Relaxed structures from a DFT study of the reaction PH3(g) → PH2* + H* (dissociative adsorption) at the two atoms of the upper terrace's last dimer (bare Si and bare Si) on otherwise H-covered Si(001)-2×1 with rebonded SB steps

They can include metastable forms and reference structures, such as a clean host or a free molecule. Learned potentials proposed many of the starting structures, and made any amorphous part.

A slab (H93PSi204), relaxed in r2SCAN+rVV10 with the first 128 atoms held:
298
Lattice="15.3748 0 0 0 30.7495 0 0 0 25" pbc="T T F"
H 1.922 0.789 6
H 5.766 0.789 6
H 9.609 0.789 6
H 13.453 0.789 6
H 1.922 3.055 6
H 5.766 3.055 6
H 9.609 3.055 6
H 13.453 3.055 6
H 1.922 4.633 6
H 5.766 4.633 6
H 9.609 4.633 6
H 13.453 4.633 6
H 1.922 6.899 6
H 5.766 6.899 6
H 9.609 6.899 6
H 13.453 6.899 6
H 1.922 8.476 6
H 5.766 8.476 6
H 9.609 8.476 6
H 13.453 8.476 6
H 1.922 10.742 6
H 5.766 10.742 6
H 9.609 10.742 6
H 13.453 10.742 6
H 1.922 12.32 6
H 5.766 12.32 6
H 9.609 12.32 6
H 13.453 12.32 6
H 1.922 14.586 6
H 5.766 14.586 6
H 9.609 14.586 6
H 13.453 14.586 6
H 1.922 16.164 6
H 5.766 16.164 6
H 9.609 16.164 6
H 13.453 16.164 6
H 1.922 18.43 6
H 5.766 18.43 6
H 9.609 18.43 6
H 13.453 18.43 6
H 1.922 20.007 6
H 5.766 20.007 6
H 9.609 20.007 6
H 13.453 20.007 6
H 1.922 22.273 6
H 5.766 22.273 6
H 9.609 22.273 6
H 13.453 22.273 6
H 1.922 23.851 6
H 5.766 23.851 6
H 9.609 23.851 6
H 13.453 23.851 6
H 1.922 26.117 6
H 5.766 26.117 6
H 9.609 26.117 6
H 13.453 26.117 6
H 1.922 27.695 6
H 5.766 27.695 6
H 9.609 27.695 6
H 13.453 27.695 6
H 1.922 29.961 6
H 5.766 29.961 6
H 9.609 29.961 6
H 13.453 29.961 6
Si 1.922 1.922 6.968
Si 5.766 1.922 6.968
Si 9.609 1.922 6.968
Si 13.453 1.922 6.968
Si 1.922 5.766 6.968
Si 5.766 5.766 6.968
Si 9.609 5.766 6.968
Si 13.453 5.766 6.968
Si 1.922 9.609 6.968
Si 5.766 9.609 6.968
Si 9.609 9.609 6.968
Si 13.453 9.609 6.968
Si 1.922 13.453 6.968
Si 5.766 13.453 6.968
Si 9.609 13.453 6.968
Si 13.453 13.453 6.968
Si 1.922 17.297 6.968
Si 5.766 17.297 6.968
Si 9.609 17.297 6.968
Si 13.453 17.297 6.968
Si 1.922 21.14 6.968
Si 5.766 21.14 6.968
Si 9.609 21.14 6.968
Si 13.453 21.14 6.968
Si 1.922 24.984 6.968
Si 5.766 24.984 6.968
Si 9.609 24.984 6.968
Si 13.453 24.984 6.968
Si 1.922 28.828 6.968
Si 5.766 28.828 6.968
Si 9.609 28.828 6.968
Si 13.453 28.828 6.968
Si 0 1.922 8.327
Si 3.844 1.922 8.327
Si 7.687 1.922 8.327
Si 11.531 1.922 8.327
Si 0 5.766 8.327
Si 3.844 5.766 8.327
Si 7.687 5.766 8.327
Si 11.531 5.766 8.327
Si 0 9.609 8.327
Si 3.844 9.609 8.327
Si 7.687 9.609 8.327
Si 11.531 9.609 8.327
Si 0 13.453 8.327
Si 3.844 13.453 8.327
Si 7.687 13.453 8.327
Si 11.531 13.453 8.327
Si 0 17.297 8.327
Si 3.844 17.297 8.327
Si 7.687 17.297 8.327
Si 11.531 17.297 8.327
Si 0 21.14 8.327
Si 3.844 21.14 8.327
Si 7.687 21.14 8.327
Si 11.531 21.14 8.327
Si 0 24.984 8.327
Si 3.844 24.984 8.327
Si 7.687 24.984 8.327
Si 11.531 24.984 8.327
Si 0 28.828 8.327
Si 3.844 28.828 8.327
Si 7.687 28.828 8.327
Si 11.531 28.828 8.327
Si 0 3.844 9.63
Si 3.844 3.844 9.63
Si 7.688 3.844 9.63
Si 11.531 3.844 9.63
Si 3.859 11.526 9.615
Si 7.666 11.525 9.613
Si 11.547 11.526 9.617
Si 15.349 11.527 9.617
Si 3.864 26.911 9.616
Si 7.668 26.911 9.616
Si 11.551 26.911 9.615
Si 15.356 26.911 9.615
Si 3.869 15.38 9.67
Si 7.671 15.38 9.671
Si 11.558 15.38 9.671
Si 15.347 15.38 9.669
Si 3.874 19.22 9.709
Si 7.656 19.22 9.709
Si 11.566 19.22 9.71
Si 15.338 19.218 9.713
Si 3.869 23.056 9.669
Si 7.664 23.056 9.669
Si 11.557 23.057 9.668
Si 15.35 23.057 9.668
Si 3.844 7.717 9.792
Si 7.689 7.718 9.795
Si 11.536 7.717 9.793
Si 15.371 7.718 9.795
Si 3.846 30.719 9.794
Si 7.686 30.719 9.794
Si 11.533 30.719 9.794
Si 15.373 30.719 9.794
Si 1.922 3.844 10.944
Si 5.766 3.842 10.944
Si 9.61 3.843 10.944
Si 13.453 3.844 10.945
Si 1.918 11.497 10.868
Si 9.602 11.491 10.868
Si 1.922 26.94 10.869
Si 9.61 26.942 10.869
Si 5.763 11.576 10.953
Si 13.448 11.583 10.963
Si 1.921 15.381 10.952
Si 9.614 15.38 10.963
Si 1.92 19.219 11.005
Si 9.611 19.225 11.003
Si 1.922 23.056 10.953
Si 9.611 23.059 10.953
Si 5.766 26.858 10.958
Si 13.454 26.858 10.957
Si 5.771 15.426 11.07
Si 13.454 15.429 11.078
Si 5.767 23.01 11.073
Si 13.454 23.009 11.072
Si 1.921 7.757 11.233
Si 5.764 7.772 11.238
Si 9.615 7.757 11.235
Si 13.452 7.782 11.248
Si 5.764 19.224 11.167
Si 13.45 19.213 11.181
Si 1.922 30.679 11.234
Si 5.766 30.659 11.244
Si 9.61 30.68 11.234
Si 13.453 30.659 11.245
Si 1.916 13.394 12.161
Si 9.63 13.386 12.167
Si 1.923 25.043 12.161
Si 9.611 25.046 12.161
Si 5.762 13.467 12.335
Si 13.435 13.473 12.346
Si 1.917 17.269 12.303
Si 9.642 17.278 12.303
Si 1.922 21.168 12.303
Si 9.614 21.171 12.304
Si 5.767 24.968 12.339
Si 13.454 24.967 12.337
Si 1.922 2.01 12.428
Si 5.766 2.003 12.426
Si 9.61 2.009 12.428
Si 13.453 2.003 12.426
Si 1.922 5.678 12.428
Si 5.766 5.683 12.425
Si 9.611 5.677 12.427
Si 13.453 5.685 12.426
Si 1.918 9.849 12.524
Si 9.632 9.845 12.524
Si 5.76 17.278 12.544
Si 1.922 28.588 12.525
Si 9.611 28.59 12.524
Si 5.762 9.87 12.55
Si 13.446 9.884 12.565
Si 13.434 17.268 12.567
Si 5.768 21.166 12.557
Si 13.452 21.165 12.554
Si 5.766 28.559 12.559
Si 13.454 28.558 12.559
Si 7.749 13.084 13.543
Si -0.001 2.638 13.641
Si 3.845 2.638 13.641
Si 7.686 2.638 13.641
Si 11.533 2.637 13.641
Si 3.845 5.049 13.641
Si 7.687 5.049 13.64
Si 11.534 5.048 13.642
Si 15.373 5.049 13.641
Si 0.053 13.136 13.565
Si 3.779 13.129 13.563
Si 11.459 13.187 13.607
Si 0.063 25.304 13.566
Si 3.782 25.304 13.567
Si 7.752 25.309 13.567
Si 11.47 25.304 13.567
Si 0.021 10.637 13.736
Si 3.82 10.629 13.732
Si 7.717 10.596 13.72
Si 11.515 10.674 13.747
Si 0.024 27.802 13.736
Si 3.82 27.803 13.736
Si 7.712 27.806 13.735
Si 11.508 27.803 13.736
Si 11.409 17.112 13.837
Si 0.108 17.18 13.801
Si 3.727 17.184 13.799
Si 7.807 17.236 13.769
Si 0.115 21.256 13.802
Si 3.729 21.258 13.802
Si 7.808 21.27 13.803
Si 11.418 21.252 13.807
Si 8.604 15.084 14.663
Si 0.707 15.068 14.9
Si 3.129 15.067 14.891
Si 0.712 23.37 14.899
Si 3.132 23.371 14.9
Si 8.404 23.379 14.901
Si 10.824 23.369 14.9
H 0 2.112 15.039
H 3.844 2.112 15.039
H 7.687 2.113 15.039
H 11.532 2.11 15.039
H 0 5.575 15.039
H 3.845 5.575 15.039
H 7.687 5.575 15.038
H 11.532 5.574 15.04
Si 0.712 19.217 14.978
Si 3.126 19.22 14.977
Si 8.427 19.241 14.975
Si 10.843 19.198 14.97
H 0.042 10.146 15.146
H 3.808 10.141 15.143
H 7.723 10.127 15.139
H 11.49 10.145 15.144
H 0.04 28.294 15.146
H 3.805 28.294 15.146
H 7.728 28.297 15.145
H 11.492 28.295 15.145
Si 10.947 15.063 15.16
H 0.236 15.069 16.317
H 3.621 15.069 16.306
H 0.229 23.369 16.313
H 3.617 23.369 16.313
H 7.917 23.375 16.313
H 11.307 23.373 16.314
H 0.224 19.219 16.39
H 3.622 19.216 16.388
H 7.917 19.214 16.383
H 11.306 19.223 16.391
P 7.816 15.144 16.82
H 6.421 15.151 17.048
H 8.233 14.079 17.637
H 8.224 16.258 17.575

A slab (H93PSi204), relaxed in r2SCAN+rVV10 with the first 128 atoms held:
298
Lattice="15.3748 0 0 0 30.7495 0 0 0 25" pbc="T T F"
H 1.922 0.789 6
H 5.766 0.789 6
H 9.609 0.789 6
H 13.453 0.789 6
H 1.922 3.055 6
H 5.766 3.055 6
H 9.609 3.055 6
H 13.453 3.055 6
H 1.922 4.633 6
H 5.766 4.633 6
H 9.609 4.633 6
H 13.453 4.633 6
H 1.922 6.899 6
H 5.766 6.899 6
H 9.609 6.899 6
H 13.453 6.899 6
H 1.922 8.476 6
H 5.766 8.476 6
H 9.609 8.476 6
H 13.453 8.476 6
H 1.922 10.742 6
H 5.766 10.742 6
H 9.609 10.742 6
H 13.453 10.742 6
H 1.922 12.32 6
H 5.766 12.32 6
H 9.609 12.32 6
H 13.453 12.32 6
H 1.922 14.586 6
H 5.766 14.586 6
H 9.609 14.586 6
H 13.453 14.586 6
H 1.922 16.164 6
H 5.766 16.164 6
H 9.609 16.164 6
H 13.453 16.164 6
H 1.922 18.43 6
H 5.766 18.43 6
H 9.609 18.43 6
H 13.453 18.43 6
H 1.922 20.007 6
H 5.766 20.007 6
H 9.609 20.007 6
H 13.453 20.007 6
H 1.922 22.273 6
H 5.766 22.273 6
H 9.609 22.273 6
H 13.453 22.273 6
H 1.922 23.851 6
H 5.766 23.851 6
H 9.609 23.851 6
H 13.453 23.851 6
H 1.922 26.117 6
H 5.766 26.117 6
H 9.609 26.117 6
H 13.453 26.117 6
H 1.922 27.695 6
H 5.766 27.695 6
H 9.609 27.695 6
H 13.453 27.695 6
H 1.922 29.961 6
H 5.766 29.961 6
H 9.609 29.961 6
H 13.453 29.961 6
Si 1.922 1.922 6.968
Si 5.766 1.922 6.968
Si 9.609 1.922 6.968
Si 13.453 1.922 6.968
Si 1.922 5.766 6.968
Si 5.766 5.766 6.968
Si 9.609 5.766 6.968
Si 13.453 5.766 6.968
Si 1.922 9.609 6.968
Si 5.766 9.609 6.968
Si 9.609 9.609 6.968
Si 13.453 9.609 6.968
Si 1.922 13.453 6.968
Si 5.766 13.453 6.968
Si 9.609 13.453 6.968
Si 13.453 13.453 6.968
Si 1.922 17.297 6.968
Si 5.766 17.297 6.968
Si 9.609 17.297 6.968
Si 13.453 17.297 6.968
Si 1.922 21.14 6.968
Si 5.766 21.14 6.968
Si 9.609 21.14 6.968
Si 13.453 21.14 6.968
Si 1.922 24.984 6.968
Si 5.766 24.984 6.968
Si 9.609 24.984 6.968
Si 13.453 24.984 6.968
Si 1.922 28.828 6.968
Si 5.766 28.828 6.968
Si 9.609 28.828 6.968
Si 13.453 28.828 6.968
Si 0 1.922 8.327
Si 3.844 1.922 8.327
Si 7.687 1.922 8.327
Si 11.531 1.922 8.327
Si 0 5.766 8.327
Si 3.844 5.766 8.327
Si 7.687 5.766 8.327
Si 11.531 5.766 8.327
Si 0 9.609 8.327
Si 3.844 9.609 8.327
Si 7.687 9.609 8.327
Si 11.531 9.609 8.327
Si 0 13.453 8.327
Si 3.844 13.453 8.327
Si 7.687 13.453 8.327
Si 11.531 13.453 8.327
Si 0 17.297 8.327
Si 3.844 17.297 8.327
Si 7.687 17.297 8.327
Si 11.531 17.297 8.327
Si 0 21.14 8.327
Si 3.844 21.14 8.327
Si 7.687 21.14 8.327
Si 11.531 21.14 8.327
Si 0 24.984 8.327
Si 3.844 24.984 8.327
Si 7.687 24.984 8.327
Si 11.531 24.984 8.327
Si 0 28.828 8.327
Si 3.844 28.828 8.327
Si 7.687 28.828 8.327
Si 11.531 28.828 8.327
Si 0 3.844 9.63
Si 3.844 3.844 9.63
Si 7.688 3.844 9.63
Si 11.531 3.844 9.629
Si 3.859 11.526 9.615
Si 7.665 11.525 9.613
Si 11.548 11.526 9.617
Si 15.349 11.527 9.617
Si 3.864 26.911 9.616
Si 7.668 26.911 9.616
Si 11.551 26.911 9.615
Si 15.356 26.911 9.615
Si 3.869 15.38 9.67
Si 7.67 15.38 9.671
Si 11.558 15.38 9.671
Si 15.348 15.38 9.669
Si 3.874 19.22 9.709
Si 7.656 19.219 9.709
Si 11.566 19.22 9.71
Si 15.338 19.218 9.713
Si 3.869 23.056 9.669
Si 7.664 23.056 9.669
Si 11.557 23.057 9.668
Si 15.35 23.057 9.668
Si 3.844 7.717 9.792
Si 7.689 7.718 9.795
Si 11.536 7.717 9.793
Si 15.371 7.718 9.795
Si 3.846 30.719 9.794
Si 7.686 30.719 9.794
Si 11.533 30.719 9.794
Si 15.373 30.719 9.794
Si 1.922 3.844 10.944
Si 5.766 3.843 10.944
Si 9.61 3.843 10.944
Si 13.453 3.844 10.945
Si 1.918 11.497 10.869
Si 9.603 11.49 10.867
Si 1.922 26.94 10.869
Si 9.61 26.942 10.869
Si 5.763 11.577 10.954
Si 13.448 11.583 10.963
Si 1.921 15.381 10.952
Si 9.614 15.38 10.962
Si 1.92 19.219 11.006
Si 9.611 19.225 11.003
Si 1.922 23.056 10.953
Si 9.611 23.059 10.953
Si 5.766 26.858 10.958
Si 13.454 26.858 10.957
Si 5.77 15.427 11.07
Si 13.454 15.429 11.078
Si 5.767 23.01 11.073
Si 13.454 23.009 11.072
Si 1.921 7.757 11.233
Si 5.765 7.772 11.239
Si 9.615 7.757 11.235
Si 13.452 7.782 11.248
Si 5.764 19.224 11.167
Si 13.45 19.213 11.181
Si 1.922 30.679 11.234
Si 5.766 30.659 11.244
Si 9.61 30.68 11.234
Si 13.453 30.659 11.245
Si 1.916 13.394 12.162
Si 9.631 13.385 12.164
Si 1.923 25.043 12.161
Si 9.611 25.046 12.161
Si 5.76 13.468 12.335
Si 13.436 13.473 12.345
Si 1.917 17.269 12.304
Si 9.642 17.278 12.302
Si 1.921 21.168 12.303
Si 9.614 21.172 12.304
Si 5.767 24.968 12.339
Si 13.454 24.967 12.337
Si 1.922 2.01 12.428
Si 5.766 2.003 12.426
Si 9.61 2.009 12.428
Si 13.453 2.003 12.426
Si 1.922 5.678 12.428
Si 5.766 5.683 12.425
Si 9.611 5.677 12.427
Si 13.453 5.685 12.426
Si 1.918 9.849 12.525
Si 9.632 9.845 12.524
Si 5.759 17.277 12.545
Si 1.922 28.588 12.525
Si 9.611 28.59 12.524
Si 5.762 9.87 12.551
Si 13.446 9.884 12.566
Si 13.433 17.268 12.568
Si 5.767 21.166 12.557
Si 13.452 21.165 12.554
Si 5.766 28.559 12.559
Si 13.454 28.558 12.559
Si 7.749 13.084 13.539
Si -0.001 2.638 13.641
Si 3.845 2.638 13.641
Si 7.686 2.638 13.641
Si 11.533 2.637 13.642
Si 3.845 5.049 13.641
Si 7.687 5.049 13.64
Si 11.534 5.048 13.642
Si 15.373 5.049 13.641
Si 0.054 13.136 13.566
Si 3.779 13.128 13.565
Si 11.46 13.187 13.604
Si 0.063 25.304 13.566
Si 3.782 25.304 13.567
Si 7.752 25.309 13.567
Si 11.47 25.304 13.567
Si 0.021 10.637 13.736
Si 3.82 10.629 13.733
Si 7.718 10.597 13.72
Si 11.515 10.675 13.746
Si 0.024 27.802 13.736
Si 3.82 27.803 13.736
Si 7.712 27.806 13.735
Si 11.508 27.803 13.736
Si 11.408 17.112 13.838
Si 0.108 17.18 13.802
Si 3.727 17.185 13.801
Si 7.807 17.236 13.767
Si 0.114 21.257 13.802
Si 3.729 21.259 13.802
Si 7.807 21.27 13.802
Si 11.419 21.252 13.807
Si 8.604 15.083 14.66
Si 0.706 15.068 14.9
Si 3.127 15.068 14.892
Si 0.711 23.37 14.899
Si 3.132 23.371 14.9
Si 8.404 23.379 14.9
Si 10.824 23.369 14.9
H 0 2.112 15.039
H 3.845 2.112 15.039
H 7.687 2.113 15.039
H 11.532 2.11 15.039
H 0 5.575 15.039
H 3.845 5.575 15.039
H 7.687 5.575 15.038
H 11.532 5.574 15.04
Si 0.711 19.218 14.978
Si 3.125 19.222 14.978
Si 8.428 19.242 14.975
Si 10.843 19.198 14.97
H 0.042 10.146 15.147
H 3.808 10.141 15.144
H 7.724 10.131 15.139
H 11.488 10.149 15.145
H 0.04 28.294 15.146
H 3.805 28.294 15.146
H 7.728 28.297 15.145
H 11.492 28.295 15.145
Si 10.946 15.062 15.16
H 0.237 15.069 16.319
H 3.615 15.069 16.309
H 0.228 23.37 16.313
H 3.616 23.369 16.314
H 7.917 23.374 16.313
H 11.307 23.373 16.314
H 0.223 19.22 16.39
H 3.62 19.219 16.389
H 7.918 19.214 16.383
H 11.305 19.222 16.392
P 7.745 15.134 16.786
H 6.34 15.145 16.94
H 8.114 14.062 17.619
H 8.121 16.242 17.568

A slab (H93PSi204), relaxed in r2SCAN+rVV10 with the first 128 atoms held:
298
Lattice="15.3748 0 0 0 30.7495 0 0 0 25" pbc="T T F"
H 1.922 0.789 6
H 5.766 0.789 6
H 9.609 0.789 6
H 13.453 0.789 6
H 1.922 3.055 6
H 5.766 3.055 6
H 9.609 3.055 6
H 13.453 3.055 6
H 1.922 4.633 6
H 5.766 4.633 6
H 9.609 4.633 6
H 13.453 4.633 6
H 1.922 6.899 6
H 5.766 6.899 6
H 9.609 6.899 6
H 13.453 6.899 6
H 1.922 8.476 6
H 5.766 8.476 6
H 9.609 8.476 6
H 13.453 8.476 6
H 1.922 10.742 6
H 5.766 10.742 6
H 9.609 10.742 6
H 13.453 10.742 6
H 1.922 12.32 6
H 5.766 12.32 6
H 9.609 12.32 6
H 13.453 12.32 6
H 1.922 14.586 6
H 5.766 14.586 6
H 9.609 14.586 6
H 13.453 14.586 6
H 1.922 16.164 6
H 5.766 16.164 6
H 9.609 16.164 6
H 13.453 16.164 6
H 1.922 18.43 6
H 5.766 18.43 6
H 9.609 18.43 6
H 13.453 18.43 6
H 1.922 20.007 6
H 5.766 20.007 6
H 9.609 20.007 6
H 13.453 20.007 6
H 1.922 22.273 6
H 5.766 22.273 6
H 9.609 22.273 6
H 13.453 22.273 6
H 1.922 23.851 6
H 5.766 23.851 6
H 9.609 23.851 6
H 13.453 23.851 6
H 1.922 26.117 6
H 5.766 26.117 6
H 9.609 26.117 6
H 13.453 26.117 6
H 1.922 27.695 6
H 5.766 27.695 6
H 9.609 27.695 6
H 13.453 27.695 6
H 1.922 29.961 6
H 5.766 29.961 6
H 9.609 29.961 6
H 13.453 29.961 6
Si 1.922 1.922 6.968
Si 5.766 1.922 6.968
Si 9.609 1.922 6.968
Si 13.453 1.922 6.968
Si 1.922 5.766 6.968
Si 5.766 5.766 6.968
Si 9.609 5.766 6.968
Si 13.453 5.766 6.968
Si 1.922 9.609 6.968
Si 5.766 9.609 6.968
Si 9.609 9.609 6.968
Si 13.453 9.609 6.968
Si 1.922 13.453 6.968
Si 5.766 13.453 6.968
Si 9.609 13.453 6.968
Si 13.453 13.453 6.968
Si 1.922 17.297 6.968
Si 5.766 17.297 6.968
Si 9.609 17.297 6.968
Si 13.453 17.297 6.968
Si 1.922 21.14 6.968
Si 5.766 21.14 6.968
Si 9.609 21.14 6.968
Si 13.453 21.14 6.968
Si 1.922 24.984 6.968
Si 5.766 24.984 6.968
Si 9.609 24.984 6.968
Si 13.453 24.984 6.968
Si 1.922 28.828 6.968
Si 5.766 28.828 6.968
Si 9.609 28.828 6.968
Si 13.453 28.828 6.968
Si 0 1.922 8.327
Si 3.844 1.922 8.327
Si 7.687 1.922 8.327
Si 11.531 1.922 8.327
Si 0 5.766 8.327
Si 3.844 5.766 8.327
Si 7.687 5.766 8.327
Si 11.531 5.766 8.327
Si 0 9.609 8.327
Si 3.844 9.609 8.327
Si 7.687 9.609 8.327
Si 11.531 9.609 8.327
Si 0 13.453 8.327
Si 3.844 13.453 8.327
Si 7.687 13.453 8.327
Si 11.531 13.453 8.327
Si 0 17.297 8.327
Si 3.844 17.297 8.327
Si 7.687 17.297 8.327
Si 11.531 17.297 8.327
Si 0 21.14 8.327
Si 3.844 21.14 8.327
Si 7.687 21.14 8.327
Si 11.531 21.14 8.327
Si 0 24.984 8.327
Si 3.844 24.984 8.327
Si 7.687 24.984 8.327
Si 11.531 24.984 8.327
Si 0 28.828 8.327
Si 3.844 28.828 8.327
Si 7.687 28.828 8.327
Si 11.531 28.828 8.327
Si 0 3.843 9.63
Si 3.843 3.843 9.63
Si 7.688 3.843 9.63
Si 11.531 3.843 9.629
Si 3.86 11.526 9.616
Si 7.662 11.524 9.612
Si 11.543 11.525 9.615
Si 15.351 11.526 9.616
Si 3.863 26.911 9.615
Si 7.668 26.911 9.615
Si 11.552 26.911 9.615
Si 15.356 26.911 9.615
Si 3.874 15.38 9.675
Si 7.672 15.38 9.676
Si 11.551 15.381 9.672
Si 15.349 15.381 9.672
Si 3.876 19.219 9.712
Si 7.653 19.221 9.709
Si 11.563 19.221 9.708
Si 15.342 19.219 9.712
Si 3.869 23.057 9.669
Si 7.662 23.057 9.668
Si 11.557 23.058 9.667
Si 15.352 23.057 9.668
Si -0.001 7.716 9.792
Si 3.843 7.715 9.791
Si 7.686 7.716 9.793
Si 11.534 7.715 9.791
Si -0.001 30.719 9.794
Si 3.846 30.719 9.794
Si 7.685 30.719 9.794
Si 11.534 30.72 9.794
Si 1.922 3.842 10.944
Si 5.766 3.841 10.944
Si 9.61 3.839 10.944
Si 13.453 3.841 10.944
Si 1.918 11.495 10.868
Si 9.599 11.483 10.863
Si 9.611 23.068 10.948
Si 1.922 26.94 10.869
Si 9.61 26.947 10.867
Si 5.762 11.574 10.958
Si 13.446 11.572 10.957
Si 1.924 15.382 10.956
Si 9.614 15.377 10.974
Si 1.922 19.218 11.008
Si 9.609 19.234 11.001
Si 1.923 23.056 10.954
Si 5.766 26.859 10.957
Si 13.454 26.86 10.957
Si 5.775 15.429 11.084
Si 13.449 15.43 11.076
Si 5.766 23.012 11.073
Si 13.455 23.014 11.07
Si 9.613 7.745 11.23
Si 1.921 7.754 11.232
Si 5.762 7.767 11.237
Si 13.455 7.77 11.24
Si 5.765 19.222 11.176
Si 13.45 19.224 11.174
Si 1.922 30.679 11.233
Si 5.765 30.66 11.243
Si 9.61 30.681 11.232
Si 13.454 30.66 11.243
Si 1.919 13.392 12.16
Si 9.608 13.38 12.178
Si 1.923 25.044 12.161
Si 9.61 25.052 12.158
Si 5.758 13.463 12.344
Si 13.453 13.465 12.335
Si 1.927 17.27 12.31
Si 9.611 17.283 12.312
Si 1.923 21.168 12.305
Si 9.613 21.183 12.297
Si 5.767 24.97 12.339
Si 13.454 24.971 12.337
Si 1.922 2.009 12.428
Si 5.765 2.002 12.426
Si 9.61 2.008 12.429
Si 13.453 2.002 12.426
Si 1.922 5.676 12.429
Si 5.765 5.68 12.425
Si 9.61 5.67 12.427
Si 13.453 5.68 12.426
Si 1.92 9.845 12.522
Si 9.619 9.829 12.51
Si 5.756 9.861 12.55
Si 1.922 28.589 12.525
Si 9.61 28.595 12.521
Si 13.456 9.867 12.554
Si 5.759 17.28 12.567
Si 13.453 17.279 12.558
Si 5.767 21.17 12.559
Si 13.454 21.173 12.554
Si 5.765 28.56 12.557
Si 13.455 28.561 12.557
Si -0.001 2.637 13.641
Si 3.845 2.636 13.641
Si 7.686 2.636 13.641
Si 11.533 2.635 13.642
Si -0.001 5.047 13.642
Si 3.845 5.047 13.642
Si 7.686 5.047 13.641
Si 11.533 5.046 13.642
Si 0.058 13.127 13.564
Si 3.773 13.125 13.572
Si 7.73 13.057 13.571
Si 11.478 13.106 13.571
Si 0.063 25.305 13.566
Si 3.782 25.305 13.567
Si 7.752 25.318 13.565
Si 11.47 25.316 13.564
Si 0.022 10.629 13.734
Si 3.817 10.626 13.736
Si 7.709 10.57 13.725
Si 11.516 10.611 13.734
Si 0.024 27.804 13.736
Si 3.821 27.804 13.736
Si 7.712 27.812 13.733
Si 11.508 27.811 13.733
Si 0.114 17.185 13.801
Si 3.727 17.181 13.823
Si 11.42 17.21 13.816
Si 7.792 17.259 13.822
Si 0.115 21.259 13.803
Si 3.729 21.257 13.807
Si 7.81 21.291 13.8
Si 11.418 21.284 13.799
Si 8.588 15.09 14.512
Si 10.82 15.084 14.811
Si 0.694 15.065 14.892
Si 3.109 15.061 14.897
Si 0.712 23.372 14.9
Si 3.132 23.372 14.901
Si 8.403 23.395 14.9
Si 10.822 23.391 14.899
H 0 2.11 15.039
H 3.844 2.11 15.039
H 7.686 2.11 15.039
H 11.533 2.108 15.039
H -0.001 5.574 15.039
H 3.845 5.574 15.039
H 7.687 5.574 15.038
H 11.532 5.573 15.039
Si 0.711 19.222 14.981
Si 3.126 19.221 14.989
Si 8.422 19.283 14.994
Si 10.832 19.26 14.986
H 0.038 10.138 15.143
H 3.803 10.132 15.144
H 7.728 10.092 15.139
H 11.49 10.113 15.141
H 0.04 28.296 15.145
H 3.805 28.296 15.145
H 7.728 28.303 15.142
H 11.492 28.302 15.142
H 3.556 15.042 16.323
H 0.215 15.064 16.307
H 0.227 23.371 16.313
H 3.616 23.372 16.315
H 7.913 23.386 16.311
H 11.312 23.385 16.311
H 0.213 19.221 16.39
H 3.613 19.227 16.401
H 7.923 19.278 16.401
H 11.325 19.26 16.396
H 6.187 15.174 16.947
P 6.031 16.581 16.865
H 7.228 16.85 17.578
H 5.206 16.65 18.02
